Relaxed structures from a DFT study of a Si dangling bond (backed by three Si) near the interface of Al-doped HfO2/SiO2 on Si(001)

They can include metastable forms and reference structures, such as a clean host or a free molecule. Learned potentials proposed many of the starting structures, and made any amorphous part.

A periodic cell (Al8H7Hf60O260Si244, charge -1), relaxed in HSE06:
579
Lattice="10.8885 10.8885 0 -10.8885 10.8885 0 1.0586 -0.7859 38.2747" pbc="T T T"
O 0.194 5.349 -0.003
O 0.192 16.234 -0.001
O 2.993 13.675 0.148
O -7.893 13.677 0.152
Si -1.466 9.176 0.299
Si -1.496 20.072 0.302
Si 4.732 9.821 0.361
Si -8.912 12.438 0.417
Si 2.008 12.403 0.427
Si -0.92 4.239 0.482
Si 1.238 6.487 0.538
Si -0.92 15.125 0.498
Si -3.616 6.915 0.564
Si 6.374 11.538 0.557
Si -4.411 11.642 0.589
Si 1.231 17.368 0.553
Si -3.656 17.828 0.585
Si -6.062 9.926 0.668
Si -6.769 14.728 0.669
Si 4.124 14.709 0.682
Si 0.24 2.597 1.685
Si -2.545 10.765 1.707
Si 3.103 10.792 1.748
Si 8.292 10.766 1.687
Si 0.262 13.482 1.68
Si 0.107 19.013 1.746
Si 2.897 5.426 1.849
Si -5.184 8.112 1.842
Si 0.132 8.131 1.751
Si 5.655 8.198 1.791
Si -7.882 10.841 1.803
Si 5.663 13.418 1.842
Si -2.468 5.351 1.853
Si -5.226 13.465 1.864
Si -2.471 16.26 1.851
Si 2.887 16.293 1.854
Si -1.175 1.25 3.013
Si 1.598 9.489 3.03
Si -1.145 12.157 3.032
Si -3.868 3.963 3.123
Si 1.557 3.974 3.145
Si -6.604 6.766 3.149
Si 4.309 6.799 3.123
Si -9.33 9.461 3.058
Si -3.847 14.877 3.143
Si -1.158 6.762 3.2
Si -3.812 9.426 3.213
Si 7.058 9.415 3.196
Si 4.261 12.171 3.244
Si 1.552 14.856 3.163
Si -1.164 17.652 3.214
Si -6.611 12.183 3.26
Si -10.687 10.824 4.429
Si 0.226 10.819 4.422
Si -2.483 2.624 4.455
Si -5.227 5.365 4.469
Si 0.216 5.363 4.501
Si -7.976 8.126 4.477
Si 2.916 8.129 4.463
Si -5.212 10.799 4.538
Si 5.67 10.799 4.518
Si -2.476 13.517 4.464
Si -5.233 16.273 4.462
Si 0.214 16.253 4.505
Si -2.497 8.082 4.585
Si -7.979 13.557 4.557
Si 2.919 13.554 4.558
Si -2.505 18.982 4.582
Si -1.158 4.003 5.844
Si 4.305 4.041 5.847
Si 1.584 6.743 5.828
Si -1.111 9.476 5.843
Si -3.848 12.188 5.848
Si 7.031 12.18 5.838
Si 1.579 17.627 5.84
Si 1.538 1.282 5.854
Si -3.892 6.715 5.881
Si 6.999 6.72 5.881
Si -6.61 9.456 5.87
Si 4.28 9.459 5.86
Si 1.545 12.174 5.856
Si -1.154 14.896 5.855
Si 4.301 14.925 5.856
Si -1.12 20.36 5.852
Si 0.198 2.655 7.218
Si -2.515 5.358 7.226
Si 2.947 5.398 7.193
Si -5.253 8.091 7.228
Si 0.219 8.094 7.195
Si 5.632 8.093 7.223
Si -7.971 10.827 7.223
Si -2.49 10.826 7.191
Si 2.92 10.823 7.22
Si 8.392 10.829 7.19
Si 0.202 13.542 7.221
Si 5.663 13.549 7.192
Si -5.228 13.554 7.193
Si -2.518 16.251 7.228
Si 2.951 16.289 7.2
Si 0.219 18.986 7.201
Si 1.587 4.035 8.54
Si -3.868 9.483 8.543
Si 7.018 9.482 8.542
Si 1.589 14.923 8.543
Si -1.164 1.288 8.566
Si -3.886 4.005 8.576
Si -6.61 6.739 8.59
Si 4.278 6.736 8.583
Si -1.15 6.75 8.569
Si -9.335 9.452 8.569
Si 1.552 9.452 8.564
Si -6.59 12.202 8.563
Si -1.162 12.177 8.569
Si 4.298 12.199 8.562
Si -3.886 14.896 8.578
Si -1.15 17.64 8.572
Si 0.181 -0.081 9.924
Si -2.531 2.631 9.918
Si 2.93 2.678 9.917
Si -5.243 5.375 9.932
Si 0.243 5.393 9.911
Si 5.643 5.376 9.931
Si -7.977 8.107 9.924
Si -2.525 8.131 9.917
Si 2.908 8.103 9.918
Si 8.361 8.132 9.916
Si -5.212 10.846 9.922
Si 0.182 10.805 9.924
Si 5.675 10.845 9.921
Si -2.532 13.519 9.919
Si 2.932 13.565 9.917
Si 0.244 16.283 9.912
Si 1.556 1.29 11.233
Si -1.134 3.996 11.198
Si -6.603 9.477 11.227
Si 4.283 9.474 11.223
Si 1.557 12.177 11.233
Si -1.133 14.885 11.197
Si 4.292 4.02 11.304
Si -3.901 6.78 11.256
Si 1.573 6.764 11.318
Si 6.986 6.78 11.255
Si -1.196 9.488 11.323
Si 9.692 9.488 11.323
Si -3.862 12.186 11.34
Si 7.026 12.185 11.338
Si 4.293 14.908 11.304
Si 1.574 17.654 11.319
Si -2.469 5.397 12.492
Si -2.469 16.286 12.491
Si 0.168 2.613 12.58
Si -5.299 8.131 12.622
Si 5.587 8.13 12.62
Si -7.938 10.849 12.57
Si 2.95 10.846 12.569
Si 0.168 13.502 12.579
Si 2.963 5.407 12.666
Si 0.181 8.135 12.661
Si -5.228 13.562 12.681
Si 5.661 13.561 12.68
Si 2.965 16.296 12.666
Si 0.181 19.024 12.661
Si -2.54 10.825 12.763
Si 8.348 10.825 12.762
Si 1.55 3.994 13.867
Si -3.836 4.133 13.901
Si -1.196 6.733 13.949
Si -9.308 9.519 13.947
Si 1.58 9.519 13.947
Si 1.551 14.882 13.866
Si -3.835 15.021 13.9
Si -1.196 17.622 13.947
Si -6.598 12.171 14.001
Si 4.29 12.169 14
Si -1.157 1.324 14.101
Si -6.585 6.759 14.087
Si 4.302 6.758 14.086
Si -3.981 9.453 14.065
Si 6.906 9.452 14.062
Si -1.156 12.214 14.101
Si -3.005 7.628 15.14
Si 7.882 7.627 15.138
Si 2.738 2.519 15.224
Si -0.003 5.123 15.177
Si -4.666 5.902 15.202
Si 6.221 5.902 15.201
Si 2.739 13.407 15.223
Si -0.001 16.013 15.175
Si 0.585 0.256 15.322
Si -2.305 3.041 15.273
Si -7.855 8.323 15.336
Si 3.033 8.322 15.335
Si 0.586 11.144 15.322
Si -2.304 13.931 15.273
Si -5.628 10.537 15.417
Si 5.26 10.536 15.416
O -1.126 4.078 15.731
O -1.124 14.967 15.729
O 1.64 1.419 15.756
O -6.741 9.409 15.828
O 4.146 9.408 15.827
O 1.642 12.307 15.757
H 3.348 3.182 16.403
H 3.35 14.068 16.402
O 0.801 5.638 16.49
H -2.651 7.95 16.54
H 8.235 7.948 16.538
O 0.803 16.528 16.488
O 2.261 7.788 16.679
O -3.092 13.567 16.659
O 7.794 13.566 16.658
O 2.262 18.679 16.68
O -4.769 5.435 16.774
O 6.119 5.436 16.773
O 0.257 10.451 16.77
O 11.144 10.451 16.769
O -5.203 11.167 16.849
O 5.684 11.165 16.849
Si 1.177 6.867 17.446
Si 1.177 17.756 17.445
O -1.194 1.43 17.831
O -0.187 7.646 17.811
O -1.193 12.318 17.831
O -0.187 18.534 17.81
Si -0.385 10.974 18.144
Si 10.501 10.974 18.144
Si -2.604 13.036 18.102
Si 8.282 13.035 18.102
O 4.03 5.15 18.235
O 4.029 16.039 18.234
Si -5.311 5.596 18.27
Si 5.578 5.594 18.27
Si -4.895 11.003 18.432
Si 5.992 11.001 18.432
O -4.366 9.513 18.719
O 6.522 9.511 18.719
O -1.369 9.816 18.679
O 9.519 9.815 18.678
O -3.691 12.044 18.71
O 7.196 12.042 18.71
O 1.771 6.306 18.833
O -5.179 7.099 18.821
O 5.71 7.097 18.823
O 1.771 17.195 18.833
O -2.611 7.58 18.976
O 8.278 7.579 18.976
Si -1.143 8.238 18.958
Si -1.143 19.127 18.958
O -2.366 3.284 19.223
O -2.363 14.173 19.223
O -4.545 15.527 19.31
O 6.341 15.529 19.312
O 0.655 0.413 19.353
Si 2.909 5.308 19.376
Si -4.084 8.111 19.435
Si 6.805 8.11 19.436
O 0.656 11.302 19.354
O -6.101 11.354 19.433
O 4.787 11.352 19.434
Si 2.909 16.196 19.376
O 2.263 3.851 19.71
O 2.263 14.74 19.71
Si -3.338 4.107 20.209
Si -3.335 14.996 20.208
O -0.455 8.082 20.409
O -0.454 18.972 20.409
O 3.566 5.92 20.722
O 3.567 16.809 20.722
O -2.414 5.316 20.803
O -2.413 16.205 20.803
Si 0.241 0.759 20.88
Si 0.242 11.647 20.88
O -4.147 8.177 21.047
O 6.743 8.177 21.048
O -1.386 11.872 20.958
O 9.502 11.871 20.959
Si 2.239 3.106 21.141
Si 2.24 13.995 21.142
O 0.932 2.147 21.337
O -4.068 11.101 21.322
O 6.821 11.101 21.323
O 0.932 13.035 21.339
Hf -6.057 11.611 21.402
Hf 4.831 11.611 21.403
O -7.337 13.145 21.442
O 3.552 13.145 21.442
O -3.982 14.144 21.441
O 6.904 14.144 21.442
O 0.61 10.412 21.861
Si -2.606 11.349 21.856
Si 8.283 11.349 21.857
O 0.611 21.301 21.86
Si -1.816 5.683 22.246
O 1.878 7.908 22.198
Hf -0.03 8.585 22.223
O -7.069 10.183 22.213
O 3.818 10.184 22.214
Si -1.815 16.572 22.246
O 1.88 18.796 22.198
Hf -0.028 19.473 22.222
O 2.072 4.288 22.27
O 2.073 15.177 22.27
O -0.264 5.434 22.527
Hf 2.956 6.33 22.526
Al -3.301 8.479 22.491
Al 7.589 8.48 22.492
O -2.079 9.865 22.514
O 8.811 9.865 22.516
O -0.263 16.324 22.526
Hf 2.958 17.218 22.526
O -1.948 7.301 22.642
O -1.947 18.189 22.642
O -2.785 12.222 23.233
O 8.103 12.221 23.235
O -2.739 4.809 23.286
O -2.738 15.698 23.285
O -5.61 12.433 23.4
O 5.278 12.433 23.401
Hf -4.104 13.845 23.403
Hf 6.784 13.845 23.404
O -6.72 7.561 23.509
O 4.166 7.561 23.509
Al 0.82 4.451 23.572
Al 0.821 15.341 23.573
Hf -8.004 9.346 23.663
Hf 2.882 9.347 23.663
O -3.961 8.886 24.075
O 6.928 8.885 24.076
O 0.761 8.783 24.245
O 0.764 19.673 24.244
O 1.868 5.771 24.28
O -5.756 14.722 24.338
O 5.132 14.722 24.339
O 1.869 16.66 24.28
O -0.509 3.761 24.602
O -0.508 14.65 24.602
O 2.004 3.187 24.673
Hf -2.369 10.601 24.682
Hf 8.52 10.601 24.684
O -8.204 11.252 24.673
O 2.683 11.253 24.674
O -0.609 11.479 24.679
O 10.28 11.479 24.681
O 2.004 14.076 24.674
Hf -7.046 13.038 24.785
Hf 3.842 13.037 24.787
Hf -5.352 7.847 25.244
Hf 5.535 7.847 25.243
Hf -2.158 5.041 25.257
O -3.972 6.124 25.304
O 6.916 6.123 25.303
Hf -2.158 15.93 25.257
O -6.947 9.205 25.435
O 3.938 9.205 25.435
O -3.372 14.256 25.38
O 7.515 14.256 25.381
Hf 0.319 2.084 25.468
Hf 0.319 12.971 25.466
O -0.717 6.273 25.793
O -0.719 17.163 25.796
O 4.288 6.2 25.924
O -3.313 11.688 25.897
O 7.577 11.689 25.899
O 4.29 17.09 25.926
Hf 0.122 8.123 26.032
O -1.613 9.273 26.034
O 9.277 9.273 26.037
Hf 0.125 19.012 26.032
Hf 2.463 5.158 26.085
Hf 2.465 16.046 26.086
Hf 5.699 4.687 26.157
Hf 5.7 15.575 26.158
O -6.439 12.131 26.478
O 4.448 12.13 26.479
O 3.853 3.711 26.627
O 3.853 14.599 26.628
Hf -7.905 10.629 26.728
Hf 2.982 10.629 26.73
O 1.612 1.438 26.864
O 1.611 12.326 26.864
O 1.522 6.746 27.018
O -4.632 8.437 27.024
O 6.25 8.435 27.022
O 1.524 17.636 27.017
O 0.951 4.231 27.149
O 1.43 9.283 27.125
O 1.432 20.173 27.124
O -0.81 2.194 27.194
Hf -2.825 13.094 27.206
O -0.811 13.083 27.191
Hf 8.064 13.096 27.209
O 0.951 15.121 27.151
O -2.226 4.6 27.355
O -2.227 15.49 27.356
O -4.639 14.086 27.593
O 6.248 14.087 27.596
O -4.792 5.803 27.92
O 6.096 5.801 27.919
O -0.886 7.65 27.879
O -0.873 18.543 27.885
Hf -0.482 5.623 28.009
Hf -2.169 9.246 28.048
Hf -0.481 16.513 28.011
Hf 8.73 9.251 28.053
O -7.069 9.044 28.235
O 3.819 9.044 28.235
Hf -6.458 13.227 28.345
Hf 4.429 13.226 28.347
O -2.952 11.211 28.357
O 7.938 11.212 28.359
Hf 0.983 2.573 28.521
Hf 0.981 13.461 28.519
O -7.798 11.611 28.623
O 3.089 11.611 28.625
Hf -5.286 7.637 28.743
Hf 5.604 7.636 28.743
Hf 2.028 7.938 28.668
Hf 2.027 18.827 28.667
O 3.604 6.573 29.031
O 3.604 17.462 29.03
O 2.777 3.358 29.116
O -0.677 9.979 29.076
O 10.219 9.989 29.076
O 2.775 14.246 29.117
Hf -3.795 4.664 29.207
Hf -3.792 15.553 29.203
O -3.256 8.216 29.342
O 7.637 8.217 29.339
O -2.941 13.665 29.437
O 7.946 13.666 29.439
O -0.061 4.055 29.482
O -5.471 11.78 29.511
O 5.418 11.779 29.51
O -0.062 14.943 29.483
O 0.759 6.541 29.606
O 0.765 17.426 29.608
O 5.213 3.844 29.834
O -1.98 5.727 29.773
O 5.209 14.735 29.834
O -1.976 16.617 29.771
Hf -7.041 10.283 29.944
Hf 3.851 10.283 29.945
O -9.021 9.433 30.14
O 1.866 9.433 30.139
Hf -3.49 11.913 30.105
Hf 7.4 11.912 30.108
Hf 3.601 4.985 30.239
Hf 3.597 15.874 30.238
O 0.842 1.496 30.317
O 0.832 12.381 30.312
O 6.453 6.28 30.448
O -4.439 6.28 30.452
O -5.84 8.647 30.49
O 5.051 8.644 30.489
Al -2.81 7.063 30.746
Al 8.081 7.065 30.745
Hf 0.059 10.449 30.777
Hf 10.949 10.453 30.782
Hf 0.044 5.322 31.057
Hf 0.044 16.209 31.058
O -1.978 11.045 31.16
O 8.913 11.045 31.162
O 1.971 4.824 31.458
O 1.97 15.709 31.462
O 4.043 6.116 31.826
O -7.071 10.786 31.83
O 3.818 10.779 31.831
O 6.556 11.168 31.849
O 4.036 17.009 31.823
Al 1.222 2.186 31.936
O -4.333 11.168 31.85
Al 1.215 13.07 31.931
O -1.415 6.602 32.037
O -3.406 8.222 32.008
O 7.486 8.221 32.008
O -1.413 17.491 32.034
O -0.79 9.143 32.239
O 10.108 9.141 32.234
Hf -5.455 7.595 32.281
Hf 5.439 7.594 32.282
O -0.008 3.453 32.373
O -0.011 14.337 32.375
O 0.927 7.039 32.526
O 0.927 17.917 32.538
O 0.572 11.531 32.647
O 2.76 13.349 32.645
O 0.575 0.648 32.652
O 2.767 2.465 32.656
Si -5.742 10.871 32.699
Si 5.146 10.873 32.702
Hf -2.925 9.994 32.773
Hf 7.96 9.996 32.779
Si -0.507 7.681 32.906
Si -0.506 18.569 32.907
O -4.618 6.033 33.23
O 6.28 6.026 33.223
O -3.599 14.319 33.16
O 7.281 14.331 33.163
Hf 2.555 6.015 33.27
O -5.208 9.45 33.263
O 5.689 9.452 33.262
Hf 2.556 16.891 33.273
O -7.362 7.978 33.382
O 3.532 7.985 33.37
O -5.773 12.254 33.503
O 5.114 12.267 33.487
O 4.684 14.801 33.548
O 4.701 3.904 33.562
O -1.722 12.299 33.622
O 9.168 12.313 33.614
Si 3.947 2.47 33.738
Si 3.939 13.359 33.73
Si -4.686 15.426 33.776
Si 6.186 15.43 33.776
Si 0.064 3.712 34.043
Si 0.067 14.591 34.046
Si -0.204 0.932 34.056
Si -0.2 11.812 34.055
O 1.057 4.916 34.215
Si -2.588 13.6 34.234
Si 8.298 13.609 34.23
O 1.064 15.791 34.221
O -0.769 7.961 34.498
O -0.781 18.856 34.496
O -1.466 3.853 34.574
O -1.461 14.727 34.583
O 0.528 2.25 34.654
Si -7.685 8.838 34.736
Si 3.221 8.841 34.732
O -7.39 10.424 34.687
O -3.273 10.411 34.694
O 3.509 10.428 34.68
O 7.621 10.428 34.691
O 0.532 13.128 34.652
O 3.465 5.857 35.011
O 1.633 8.623 34.977
O -0.222 10.518 34.991
O 10.664 10.526 34.991
O 3.467 16.74 35.022
O 1.617 19.513 34.978
O 3.497 12.98 35.248
O 3.507 2.089 35.26
O -4.285 4.567 35.319
O -4.247 15.45 35.314
Si 0.137 8.984 35.444
O -3.386 12.922 35.447
O 7.507 12.936 35.444
Si 0.121 19.877 35.447
O 4.046 8.199 35.95
Si -3.804 11.398 35.867
Si 7.091 11.409 35.876
Si -7.001 11.507 35.869
Si 3.889 11.514 35.869
O -6.865 8.202 35.965
O 5.479 11.377 36.139
O -5.412 11.344 36.159
Si 3.909 6.628 36.345
Si 3.901 17.513 36.352
Si 6.388 4.931 36.846
Si -4.513 4.946 36.851
O 5.303 6.108 36.941
O -5.572 6.152 36.951
O -0.021 8.87 37.031
O -0.032 19.76 37.032
O -7.969 11.126 37.121
O 2.918 11.131 37.115
O -3.043 11.1 37.258
O 7.853 11.137 37.265
H -0.512 2.906 37.538
O -3.129 5.429 37.485
O 2.8 6.491 37.491
H -5.28 8.824 37.527
O -3.132 16.302 37.506
O 2.81 17.376 37.512
H -0.516 13.786 37.556
O -5.029 14.497 37.579
O 5.847 14.53 37.603
O -1.497 7.225 38.27
O -1.505 18.104 38.27
